Relaxed structures from a DFT study of Ru at the Σ5 (310)[001] symmetric tilt grain boundary in bcc Mo

They can include metastable forms and reference structures, such as a clean host or a free molecule. Learned potentials proposed many of the starting structures, and made any amorphous part.

A periodic cell (Mo129Ru), relaxed in r2SCAN with the first 15 atoms held:
130
Lattice="7.8769 4.9818 0 -7.8769 4.9818 0 0 0 26.3914" pbc="T T T"
Mo -4.726 4.444 0
Mo -1.575 4.444 0
Mo 1.575 4.444 0
Mo 4.726 4.444 0
Mo 0 9.426 0
Mo -1.998 1.502 1.194
Mo 1.153 1.502 1.194
Mo -3.573 6.484 1.194
Mo -0.422 6.484 1.194
Mo 2.728 6.484 1.194
Mo -1.153 1.502 25.198
Mo 1.998 1.502 25.198
Mo -2.728 6.484 25.198
Mo 0.422 6.484 25.198
Mo 3.573 6.484 25.198
Mo -3.468 3.498 2.116
Mo -0.317 3.497 2.115
Mo 2.833 3.497 2.116
Mo -1.894 8.479 2.115
Mo 1.257 8.479 2.115
Mo -0.335 0.486 3.113
Mo -5.06 5.468 3.114
Mo -1.909 5.469 3.115
Mo 1.242 5.467 3.113
Mo 4.392 5.468 3.113
Mo -1.9 2.494 4.119
Mo 1.251 2.494 4.12
Mo -3.475 7.476 4.119
Mo -0.323 7.476 4.12
Mo 2.826 7.477 4.119
Mo -6.624 4.478 5.103
Mo -3.473 4.479 5.106
Mo -0.324 4.477 5.103
Mo 2.826 4.477 5.104
Mo 5.979 4.478 5.104
Mo -0.325 1.486 6.099
Mo -5.051 6.466 6.099
Mo -1.9 6.467 6.104
Mo 1.252 6.468 6.099
Mo 4.402 6.468 6.097
Mo -5.047 3.484 7.104
Mo -1.897 3.483 7.107
Mo 1.254 3.484 7.104
Mo 4.405 3.484 7.107
Mo -0.323 8.466 7.109
Mo -6.615 5.477 8.097
Mo -3.471 5.478 8.109
Mo -0.321 5.47 8.097
Mo 2.827 5.476 8.094
Mo 5.98 5.471 8.106
Mo -3.467 2.478 9.083
Mo -0.317 2.468 9.089
Mo 2.842 2.475 9.089
Mo -1.889 7.459 9.091
Mo 1.257 7.458 9.086
Mo -5.068 4.474 10.092
Mo -1.91 4.48 10.094
Mo 1.258 4.475 10.088
Mo 4.393 4.494 10.077
Mo -0.326 9.466 10.093
Mo -1.882 1.454 11.098
Mo 1.282 1.475 11.091
Mo -0.285 6.434 11.074
Mo -3.421 6.476 11.116
Mo 2.847 6.454 11.082
Ru -1.933 8.459 11.95
Mo -3.568 3.465 12.004
Mo -0.403 3.475 12.004
Mo 2.784 3.479 11.993
Mo 1.133 8.451 12.008
Mo 0.011 0.571 13.219
Mo -4.726 5.518 13.186
Mo 1.573 5.518 13.185
Mo 4.727 5.525 13.209
Mo -1.585 5.551 13.172
Mo -1.202 8.454 14.342
Mo -2.738 3.486 14.387
Mo 0.408 3.486 14.386
Mo 3.548 3.469 14.398
Mo 1.982 8.458 14.388
Mo -1.273 1.481 15.303
Mo 1.881 1.483 15.304
Mo -2.848 6.462 15.318
Mo 0.297 6.478 15.289
Mo 3.458 6.462 15.294
Mo -4.403 4.492 16.302
Mo -1.249 4.496 16.303
Mo 1.901 4.497 16.306
Mo 5.057 4.489 16.299
Mo 0.319 9.471 16.292
Mo -2.832 2.482 17.306
Mo 0.317 2.483 17.308
Mo 3.467 2.483 17.313
Mo -1.256 7.47 17.302
Mo 1.891 7.467 17.309
Mo -5.982 5.482 18.293
Mo -2.83 5.48 18.297
Mo 0.321 5.484 18.29
Mo 3.472 5.482 18.29
Mo 6.622 5.481 18.291
Mo -4.405 3.491 19.285
Mo -1.255 3.491 19.286
Mo 1.896 3.491 19.287
Mo 5.047 3.49 19.286
Mo 0.322 8.473 19.284
Mo 0.322 1.491 20.294
Mo -4.405 6.473 20.296
Mo -1.254 6.473 20.293
Mo 1.897 6.473 20.295
Mo 5.048 6.473 20.293
Mo -5.977 4.482 21.287
Mo -2.825 4.481 21.289
Mo 0.325 4.482 21.287
Mo 3.476 4.483 21.287
Mo 6.626 4.482 21.288
Mo -1.25 2.497 22.273
Mo 1.9 2.498 22.273
Mo -2.826 7.479 22.273
Mo 0.325 7.479 22.272
Mo 3.476 7.479 22.273
Mo 0.333 0.488 23.278
Mo -4.393 5.47 23.28
Mo -1.242 5.471 23.278
Mo 1.908 5.47 23.279
Mo 5.059 5.471 23.279
Mo -2.835 3.499 24.279
Mo 0.316 3.499 24.278
Mo 3.467 3.499 24.278
Mo -1.26 8.481 24.279
Mo 1.891 8.481 24.278

A periodic cell (Mo129Ru), relaxed in r2SCAN with the first 15 atoms held:
130
Lattice="7.8769 4.9818 0 -7.8769 4.9818 0 0 0 26.3914" pbc="T T T"
Mo -4.726 4.444 0
Mo -1.575 4.444 0
Mo 1.575 4.444 0
Mo 4.726 4.444 0
Mo 0 9.426 0
Mo -1.998 1.502 1.194
Mo 1.153 1.502 1.194
Mo -3.573 6.484 1.194
Mo -0.422 6.484 1.194
Mo 2.728 6.484 1.194
Mo -1.153 1.502 25.198
Mo 1.998 1.502 25.198
Mo -2.728 6.484 25.198
Mo 0.422 6.484 25.198
Mo 3.573 6.484 25.198
Mo -3.47 3.498 2.115
Mo -0.319 3.498 2.115
Mo 2.832 3.498 2.116
Mo -1.895 8.48 2.115
Mo 1.256 8.48 2.115
Mo -0.337 0.487 3.115
Mo -5.063 5.468 3.114
Mo -1.913 5.468 3.113
Mo 1.238 5.469 3.113
Mo 4.39 5.469 3.113
Mo -1.905 2.496 4.121
Mo 1.246 2.496 4.121
Mo -3.48 7.477 4.12
Mo -0.329 7.477 4.12
Mo 2.822 7.477 4.12
Mo -6.63 4.481 5.105
Mo -3.479 4.48 5.104
Mo -0.328 4.479 5.104
Mo 2.822 4.48 5.106
Mo 5.973 4.481 5.104
Mo -0.331 1.489 6.102
Mo -5.058 6.47 6.098
Mo -1.906 6.469 6.097
Mo 1.246 6.469 6.097
Mo 4.396 6.469 6.098
Mo -5.057 3.487 7.107
Mo -1.905 3.487 7.112
Mo 1.246 3.487 7.108
Mo 4.398 3.487 7.107
Mo -0.329 8.469 7.105
Mo -6.63 5.48 8.102
Mo -3.478 5.477 8.103
Mo -0.328 5.475 8.099
Mo 2.82 5.476 8.103
Mo 5.973 5.477 8.104
Mo -3.475 2.477 9.083
Mo -0.326 2.482 9.098
Mo 2.824 2.481 9.083
Mo -1.896 7.458 9.087
Mo 1.255 7.464 9.075
Mo -5.065 4.493 10.089
Mo -1.914 4.484 10.097
Mo 1.232 4.487 10.095
Mo 4.391 4.483 10.093
Mo -0.335 9.467 10.088
Mo -1.881 1.481 11.103
Mo 1.265 1.478 11.097
Mo -3.466 6.449 11.09
Mo -0.316 6.45 11.077
Mo 2.836 6.455 11.087
Mo -3.579 3.463 12.007
Mo -0.448 3.494 12.034
Mo 2.736 3.474 12.005
Mo -1.985 8.442 12.003
Mo 1.155 8.451 11.999
Mo 0.006 0.521 13.191
Mo -4.691 5.509 13.216
Mo 1.543 5.509 13.174
Mo 4.723 5.501 13.199
Ru -1.577 5.672 13.194
Mo -2.7 3.491 14.359
Mo 0.431 3.46 14.387
Mo 3.573 3.465 14.395
Mo -1.163 8.439 14.39
Mo 1.993 8.453 14.388
Mo -1.268 1.48 15.29
Mo 1.892 1.472 15.305
Mo -2.833 6.449 15.316
Mo 0.317 6.449 15.302
Mo 3.463 6.458 15.295
Mo -4.384 4.488 16.298
Mo -1.238 4.485 16.295
Mo 1.913 4.494 16.304
Mo 5.06 4.486 16.304
Mo 0.334 9.466 16.298
Mo -2.824 2.483 17.294
Mo 0.325 2.478 17.309
Mo 3.472 2.483 17.317
Mo -1.254 7.459 17.305
Mo 1.903 7.464 17.309
Mo -5.97 5.477 18.291
Mo -2.822 5.476 18.295
Mo 0.329 5.477 18.292
Mo 3.48 5.481 18.291
Mo 6.631 5.477 18.29
Mo -4.398 3.487 19.285
Mo -1.248 3.487 19.28
Mo 1.905 3.487 19.285
Mo 5.054 3.487 19.287
Mo 0.327 8.47 19.285
Mo 0.328 1.488 20.294
Mo -4.398 6.469 20.295
Mo -1.247 6.47 20.295
Mo 1.905 6.47 20.294
Mo 5.055 6.471 20.29
Mo -5.971 4.48 21.287
Mo -2.821 4.478 21.288
Mo 0.33 4.479 21.288
Mo 3.481 4.48 21.288
Mo 6.632 4.48 21.288
Mo -1.246 2.496 22.271
Mo 1.905 2.495 22.272
Mo -2.821 7.477 22.273
Mo 0.33 7.478 22.273
Mo 3.481 7.478 22.272
Mo 0.336 0.487 23.279
Mo -4.39 5.469 23.279
Mo -1.239 5.468 23.279
Mo 1.912 5.469 23.279
Mo 5.062 5.47 23.277
Mo -2.832 3.498 24.279
Mo 0.318 3.498 24.279
Mo 3.469 3.498 24.279
Mo -1.257 8.479 24.279
Mo 1.894 8.48 24.277

A periodic cell (Mo129Ru), relaxed in r2SCAN with the first 15 atoms held:
130
Lattice="7.8769 4.9818 0 -7.8769 4.9818 0 0 0 26.3914" pbc="T T T"
Mo -4.726 4.444 0
Mo -1.575 4.444 0
Mo 1.575 4.444 0
Mo 4.726 4.444 0
Mo 0 9.426 0
Mo -1.998 1.502 1.194
Mo 1.153 1.502 1.194
Mo -3.573 6.484 1.194
Mo -0.422 6.484 1.194
Mo 2.728 6.484 1.194
Mo -1.153 1.502 25.198
Mo 1.998 1.502 25.198
Mo -2.728 6.484 25.198
Mo 0.422 6.484 25.198
Mo 3.573 6.484 25.198
Mo -3.472 3.494 2.116
Mo -0.321 3.494 2.116
Mo 2.831 3.494 2.114
Mo -1.896 8.477 2.114
Mo 1.254 8.477 2.115
Mo -0.339 0.481 3.111
Mo -5.066 5.463 3.113
Mo -1.914 5.463 3.11
Mo 1.237 5.463 3.112
Mo 4.388 5.462 3.111
Mo -1.907 2.487 4.119
Mo 1.244 2.488 4.117
Mo -3.482 7.468 4.119
Mo -0.33 7.469 4.119
Mo 2.821 7.468 4.118
Mo -6.633 4.47 5.103
Mo -3.481 4.47 5.109
Mo -0.329 4.469 5.104
Mo 2.821 4.469 5.103
Mo 5.97 4.47 5.103
Mo -0.334 1.475 6.095
Mo -5.06 6.458 6.1
Mo -1.912 6.457 6.095
Mo 1.24 6.458 6.094
Mo 4.392 6.457 6.098
Mo -5.059 3.471 7.104
Mo -1.91 3.473 7.105
Mo 1.238 3.476 7.099
Mo 4.394 3.47 7.108
Mo -0.33 8.456 7.101
Mo -6.634 5.46 8.098
Mo -3.485 5.461 8.107
Mo -0.334 5.46 8.1
Mo 2.82 5.458 8.104
Mo 5.966 5.465 8.101
Mo -3.479 2.456 9.09
Mo -0.32 2.454 9.081
Mo 2.818 2.462 9.087
Mo 1.243 7.437 9.079
Mo -1.888 7.461 9.058
Mo -5.092 4.436 10.077
Mo 4.377 4.446 10.095
Mo -1.908 4.457 10.083
Mo 1.236 4.47 10.092
Mo -0.358 9.446 10.092
Ru -3.455 6.39 10.998
Mo -1.883 1.457 11.095
Mo 1.292 1.451 11.072
Mo -0.346 6.443 11.071
Mo 2.835 6.447 11.099
Mo -3.578 3.523 11.986
Mo -0.417 3.474 11.994
Mo 2.707 3.457 12.032
Mo -2.057 8.412 12.032
Mo 1.134 8.447 12.004
Mo 0.023 0.548 13.187
Mo -1.558 5.525 13.216
Mo 1.566 5.519 13.199
Mo 4.73 5.507 13.178
Mo -4.676 5.622 13.218
Mo -2.736 3.486 14.383
Mo 0.414 3.485 14.398
Mo 3.561 3.507 14.409
Mo -1.159 8.48 14.375
Mo 2.008 8.499 14.367
Mo -1.252 1.496 15.303
Mo 1.9 1.499 15.309
Mo -2.831 6.484 15.305
Mo 0.32 6.481 15.303
Mo 3.471 6.484 15.302
Mo -4.386 4.507 16.299
Mo -1.238 4.504 16.308
Mo 1.909 4.512 16.312
Mo 5.068 4.512 16.308
Mo 0.343 9.489 16.298
Mo -2.819 2.498 17.309
Mo 0.33 2.498 17.315
Mo 3.484 2.498 17.314
Mo -1.239 7.479 17.308
Mo 1.909 7.481 17.303
Mo -5.968 5.493 18.295
Mo -2.817 5.492 18.295
Mo 0.334 5.494 18.296
Mo 3.484 5.494 18.296
Mo 6.636 5.492 18.294
Mo -4.394 3.5 19.286
Mo -1.243 3.499 19.288
Mo 1.907 3.501 19.29
Mo 5.059 3.5 19.289
Mo 0.332 8.482 19.286
Mo 0.331 1.498 20.297
Mo -4.395 6.481 20.297
Mo -1.244 6.481 20.296
Mo 1.907 6.482 20.295
Mo 5.058 6.481 20.296
Mo -5.968 4.488 21.29
Mo -2.818 4.489 21.29
Mo 0.333 4.489 21.29
Mo 3.484 4.488 21.29
Mo 6.635 4.488 21.289
Mo -1.244 2.503 22.275
Mo 1.907 2.502 22.275
Mo -2.819 7.484 22.274
Mo 0.332 7.484 22.274
Mo 3.483 7.485 22.274
Mo 0.338 0.492 23.28
Mo -4.389 5.474 23.28
Mo -1.238 5.474 23.28
Mo 1.912 5.474 23.279
Mo 5.064 5.474 23.28
Mo -2.833 3.5 24.28
Mo 0.318 3.501 24.279
Mo 3.469 3.5 24.279
Mo -1.257 8.482 24.279
Mo 1.894 8.482 24.279

A periodic cell (Mo129Ru), relaxed in r2SCAN with the first 15 atoms held:
130
Lattice="7.8769 4.9818 0 -7.8769 4.9818 0 0 0 26.3914" pbc="T T T"
Mo -4.726 4.444 0
Mo -1.575 4.444 0
Mo 1.575 4.444 0
Mo 4.726 4.444 0
Mo 0 9.426 0
Mo -1.998 1.502 1.194
Mo 1.153 1.502 1.194
Mo -3.573 6.484 1.194
Mo -0.422 6.484 1.194
Mo 2.728 6.484 1.194
Mo -1.153 1.502 25.198
Mo 1.998 1.502 25.198
Mo -2.728 6.484 25.198
Mo 0.422 6.484 25.198
Mo 3.573 6.484 25.198
Mo -3.471 3.498 2.113
Mo -0.32 3.497 2.113
Mo 2.831 3.497 2.114
Mo -1.896 8.478 2.114
Mo 1.255 8.479 2.114
Mo -0.338 0.484 3.112
Mo -5.064 5.467 3.112
Mo -1.913 5.468 3.111
Mo 1.236 5.465 3.111
Mo 4.387 5.467 3.111
Mo -1.905 2.493 4.118
Mo 1.243 2.492 4.118
Mo -3.482 7.474 4.119
Mo -0.331 7.477 4.128
Mo 2.82 7.475 4.119
Mo -6.634 4.476 5.103
Mo -3.482 4.476 5.101
Mo -0.331 4.476 5.102
Mo 2.82 4.477 5.102
Mo 5.972 4.476 5.101
Mo -0.336 1.482 6.099
Mo -5.058 6.468 6.092
Mo -1.909 6.467 6.098
Mo 1.24 6.466 6.098
Mo 4.389 6.469 6.091
Mo -5.06 3.484 7.106
Mo -1.905 3.485 7.104
Mo 1.243 3.481 7.105
Mo 4.396 3.485 7.106
Mo -0.333 8.47 7.129
Mo -6.628 5.477 8.088
Mo -3.488 5.467 8.095
Mo -0.332 5.466 8.1
Mo 2.823 5.469 8.095
Mo 5.956 5.484 8.075
Mo -0.325 2.445 9.091
Mo -3.473 2.472 9.081
Mo 2.822 2.47 9.08
Mo -1.914 7.446 9.073
Mo 1.256 7.443 9.076
Mo -5.093 4.484 10.083
Mo -1.918 4.483 10.086
Mo 1.244 4.48 10.088
Mo 4.413 4.486 10.079
Ru -0.355 9.453 10.065
Mo -1.889 1.479 11.09
Mo 1.275 1.477 11.095
Mo -3.46 6.46 11.077
Mo -0.312 6.471 11.063
Mo 2.838 6.462 11.078
Mo -3.578 3.476 12.003
Mo -0.417 3.475 11.996
Mo 2.75 3.487 11.996
Mo 1.156 8.448 12.004
Mo -1.991 8.452 12.008
Mo 0.014 0.533 13.191
Mo -4.726 5.531 13.187
Mo -1.572 5.533 13.187
Mo 1.58 5.519 13.191
Mo 4.739 5.507 13.183
Mo -2.73 3.478 14.382
Mo 0.418 3.475 14.386
Mo 3.566 3.47 14.396
Mo -1.157 8.452 14.384
Mo 1.998 8.455 14.374
Mo -1.253 1.475 15.298
Mo 1.894 1.478 15.306
Mo -2.833 6.463 15.304
Mo 0.321 6.463 15.304
Mo 3.474 6.461 15.302
Mo -4.388 4.493 16.303
Mo -1.238 4.492 16.299
Mo 1.911 4.492 16.303
Mo 5.062 4.493 16.303
Mo 0.339 9.476 16.308
Mo -2.82 2.484 17.307
Mo 0.329 2.484 17.308
Mo 3.48 2.484 17.312
Mo -1.245 7.465 17.307
Mo 1.906 7.466 17.305
Mo -5.972 5.48 18.294
Mo -2.821 5.48 18.293
Mo 0.331 5.481 18.293
Mo 3.481 5.481 18.293
Mo 6.632 5.481 18.292
Mo -4.396 3.489 19.286
Mo -1.245 3.49 19.285
Mo 1.905 3.49 19.287
Mo 5.056 3.49 19.286
Mo 0.33 8.471 19.287
Mo 0.33 1.49 20.295
Mo -4.395 6.471 20.296
Mo -1.245 6.472 20.295
Mo 1.905 6.472 20.294
Mo 5.056 6.472 20.295
Mo -5.97 4.481 21.289
Mo -2.819 4.481 21.288
Mo 0.332 4.481 21.289
Mo 3.482 4.481 21.289
Mo 6.633 4.481 21.288
Mo -1.245 2.497 22.273
Mo 1.906 2.497 22.273
Mo -2.821 7.479 22.273
Mo 0.33 7.478 22.273
Mo 3.481 7.479 22.273
Mo 0.337 0.488 23.279
Mo -4.39 5.47 23.28
Mo -1.239 5.47 23.279
Mo 1.912 5.47 23.279
Mo 5.063 5.47 23.28
Mo -2.832 3.498 24.278
Mo 0.318 3.498 24.278
Mo 3.469 3.499 24.279
Mo -1.257 8.48 24.279
Mo 1.894 8.48 24.279

A periodic cell (Mo130Ru), relaxed in r2SCAN with the first 15 atoms held:
131
Lattice="7.8769 4.9818 0 -7.8769 4.9818 0 0 0 26.3914" pbc="T T T"
Mo -4.726 4.444 0
Mo -1.575 4.444 0
Mo 1.575 4.444 0
Mo 4.726 4.444 0
Mo 0 9.426 0
Mo -1.998 1.502 1.194
Mo 1.153 1.502 1.194
Mo -3.573 6.484 1.194
Mo -0.422 6.484 1.194
Mo 2.728 6.484 1.194
Mo -1.153 1.502 25.198
Mo 1.998 1.502 25.198
Mo -2.728 6.484 25.198
Mo 0.422 6.484 25.198
Mo 3.573 6.484 25.198
Mo -3.493 3.488 2.1
Mo -0.34 3.488 2.097
Mo 2.811 3.489 2.098
Mo -1.915 8.47 2.1
Mo 1.234 8.469 2.097
Mo -0.372 0.472 3.09
Mo -5.098 5.454 3.089
Mo -1.946 5.453 3.09
Mo 1.204 5.456 3.095
Mo 4.354 5.453 3.094
Mo -1.956 2.476 4.097
Mo 1.195 2.477 4.094
Mo -3.529 7.459 4.097
Mo -0.381 7.461 4.102
Mo 2.77 7.457 4.096
Mo -6.697 4.456 5.068
Mo -3.545 4.458 5.074
Mo -0.392 4.457 5.068
Mo 2.761 4.46 5.072
Mo 5.908 4.46 5.079
Mo -0.41 1.461 6.058
Mo -5.132 6.443 6.057
Mo -1.981 6.446 6.056
Mo 1.17 6.448 6.072
Mo 4.319 6.442 6.069
Mo -5.154 3.45 7.059
Mo -2.01 3.458 7.062
Mo 1.153 3.466 7.051
Mo 4.312 3.458 7.071
Mo -0.422 8.437 7.082
Mo -6.742 5.434 8.032
Mo -3.589 5.435 8.045
Mo -0.43 5.435 8.031
Mo 2.73 5.44 8.058
Mo 5.87 5.438 8.068
Mo -0.483 2.473 8.996
Mo 2.716 2.455 9.002
Mo -2.014 7.436 9.027
Mo -3.604 2.439 9.051
Mo 1.132 7.434 9.06
Mo -5.225 4.387 10.008
Mo 1.157 4.457 10.025
Mo -2.066 4.435 10.051
Mo 4.292 4.422 10.078
Mo -0.455 9.404 10.103
Mo 1.017 1.58 10.81
Mo -0.441 6.338 10.945
Mo -2.025 1.46 11.035
Mo -3.632 6.357 10.976
Mo 2.748 6.385 11.031
Mo -0.516 3.513 11.982
Mo 2.675 3.345 12.059
Mo -3.788 3.458 12.053
Mo -2.148 8.334 12.053
Mo 0.861 8.032 12.249
Ru -5.78 5.342 12.537
Mo -0.304 0.647 13.104
Mo 4.694 5.526 13.172
Mo 1.716 5.509 13.252
Mo -1.14 5.675 13.325
Mo -3.712 5.914 13.577
Mo 0.536 3.432 14.375
Mo -2.565 3.491 14.372
Mo -1.108 8.539 14.423
Mo 2.161 8.521 14.441
Mo 3.639 3.551 14.462
Mo 2.063 1.499 15.302
Mo -1.158 1.505 15.376
Mo 0.485 6.541 15.37
Mo 3.593 6.522 15.353
Mo -2.581 6.569 15.589
Mo -4.229 4.53 16.346
Mo 2.01 4.526 16.346
Mo 0.471 9.523 16.324
Mo -1.082 4.498 16.35
Mo 5.164 4.552 16.389
Mo 0.445 2.514 17.347
Mo -2.707 2.532 17.359
Mo 3.574 2.532 17.387
Mo -1.094 7.524 17.394
Mo 2.031 7.505 17.358
Mo -5.865 5.518 18.325
Mo 0.445 5.511 18.342
Mo 3.583 5.519 18.337
Mo 6.74 5.513 18.341
Mo -2.708 5.502 18.384
Mo -4.299 3.521 19.325
Mo -1.149 3.513 19.326
Mo 1.993 3.516 19.326
Mo 5.147 3.521 19.345
Mo 0.434 8.508 19.328
Mo 0.408 1.515 20.329
Mo -4.323 6.495 20.337
Mo -1.166 6.497 20.339
Mo 1.982 6.494 20.333
Mo 5.132 6.499 20.33
Mo -5.906 4.501 21.316
Mo -2.756 4.495 21.33
Mo 0.396 4.499 21.318
Mo 3.543 4.503 21.319
Mo 6.695 4.502 21.321
Mo -1.193 2.511 22.297
Mo 1.956 2.512 22.297
Mo -2.77 7.492 22.301
Mo 0.384 7.495 22.297
Mo 3.533 7.495 22.296
Mo 0.37 0.497 23.296
Mo -4.356 5.479 23.299
Mo -1.204 5.478 23.302
Mo 1.946 5.478 23.299
Mo 5.097 5.479 23.296
Mo -2.814 3.499 24.298
Mo 0.338 3.5 24.295
Mo 3.49 3.502 24.292
Mo -1.236 8.484 24.294
Mo 1.913 8.484 24.293

A periodic cell (Mo130Ru), relaxed in r2SCAN with the first 15 atoms held:
131
Lattice="7.8769 4.9818 0 -7.8769 4.9818 0 0 0 26.3914" pbc="T T T"
Mo -4.726 4.444 0
Mo -1.575 4.444 0
Mo 1.575 4.444 0
Mo 4.726 4.444 0
Mo 0 9.426 0
Mo -1.998 1.502 1.194
Mo 1.153 1.502 1.194
Mo -3.573 6.484 1.194
Mo -0.422 6.484 1.194
Mo 2.728 6.484 1.194
Mo -1.153 1.502 25.198
Mo 1.998 1.502 25.198
Mo -2.728 6.484 25.198
Mo 0.422 6.484 25.198
Mo 3.573 6.484 25.198
Mo -3.457 3.498 2.1
Mo -0.306 3.498 2.097
Mo 2.844 3.497 2.097
Mo -1.882 8.479 2.097
Mo 1.27 8.479 2.095
Mo -0.322 0.489 3.09
Mo -5.05 5.469 3.092
Mo -1.898 5.468 3.094
Mo 1.252 5.469 3.095
Mo 4.402 5.469 3.093
Mo -1.882 2.498 4.094
Mo 1.269 2.5 4.095
Mo -3.457 7.479 4.091
Mo -0.306 7.482 4.095
Mo 2.843 7.482 4.095
Mo -6.602 4.482 5.068
Mo -3.449 4.484 5.077
Mo -0.3 4.487 5.075
Mo 2.85 4.485 5.073
Mo 6.002 4.485 5.073
Mo -0.292 1.497 6.059
Mo -5.02 6.474 6.058
Mo -1.868 6.476 6.061
Mo 1.278 6.478 6.065
Mo 4.429 6.479 6.058
Mo 4.442 3.493 7.045
Mo -5.021 3.495 7.068
Mo -1.869 3.498 7.065
Mo 1.284 3.498 7.067
Mo -0.287 8.473 7.068
Mo -6.581 5.48 8.033
Mo 6.026 5.495 8.042
Mo -3.429 5.49 8.059
Mo -0.283 5.484 8.069
Mo 2.858 5.495 8.052
Mo -3.437 2.502 9.03
Mo -0.282 2.499 9.04
Mo 2.878 2.492 9.011
Mo -1.84 7.467 9.031
Mo 1.295 7.469 9.051
Mo 4.509 4.54 9.946
Mo -5.008 4.489 10.044
Mo -1.872 4.498 10.04
Mo -0.273 9.468 10.036
Mo 1.289 4.494 10.051
Mo 1.298 1.447 10.926
Mo -1.84 1.497 11.042
Mo -3.393 6.441 11.041
Mo -0.264 6.456 11.073
Mo 2.857 6.481 11.062
Mo 3.121 3.624 11.75
Mo -3.53 3.451 11.984
Mo -0.479 3.519 11.975
Mo -1.888 8.463 11.959
Mo 1.197 8.458 11.984
Mo -0.048 0.478 13.212
Ru 1.58 2.541 13.193
Mo 1.573 5.446 13.195
Mo -4.676 5.455 13.18
Mo -1.608 5.569 13.205
Mo 4.76 5.573 13.187
Mo -2.839 3.479 14.435
Mo 3.628 3.52 14.421
Mo -1.197 8.434 14.407
Mo 1.951 8.455 14.41
Mo 0.037 3.62 14.64
Mo 0.291 6.481 15.33
Mo 3.413 6.458 15.32
Mo -1.334 1.461 15.352
Mo -2.887 6.48 15.35
Mo 1.851 1.448 15.464
Mo 1.858 4.496 16.342
Mo 0.278 9.474 16.348
Mo -4.456 4.489 16.357
Mo -1.36 4.542 16.444
Mo 5.018 4.5 16.352
Mo 1.854 7.471 17.342
Mo -2.888 2.487 17.362
Mo 0.273 2.493 17.38
Mo 3.431 2.502 17.353
Mo -1.292 7.485 17.361
Mo 0.291 5.497 18.341
Mo 3.433 5.487 18.324
Mo 6.58 5.492 18.335
Mo -6.023 5.483 18.36
Mo -2.876 5.495 18.351
Mo -4.443 3.493 19.325
Mo -1.294 3.496 19.347
Mo 1.864 3.499 19.325
Mo 5.016 3.5 19.327
Mo 0.291 8.479 19.324
Mo 0.29 1.494 20.334
Mo -4.437 6.481 20.333
Mo -1.282 6.481 20.333
Mo 1.869 6.479 20.327
Mo 5.015 6.478 20.331
Mo -6.001 4.483 21.324
Mo -2.85 4.486 21.319
Mo 0.302 4.486 21.319
Mo 3.451 4.488 21.317
Mo 6.601 4.485 21.315
Mo -1.269 2.498 22.302
Mo 1.881 2.501 22.298
Mo -2.845 7.481 22.298
Mo 0.307 7.483 22.297
Mo 3.456 7.483 22.298
Mo 0.322 0.488 23.3
Mo -4.405 5.471 23.301
Mo -1.253 5.47 23.298
Mo 1.897 5.47 23.297
Mo 5.048 5.469 23.297
Mo -2.846 3.498 24.296
Mo 0.306 3.499 24.297
Mo 3.456 3.499 24.297
Mo -1.271 8.48 24.294
Mo 1.881 8.479 24.299
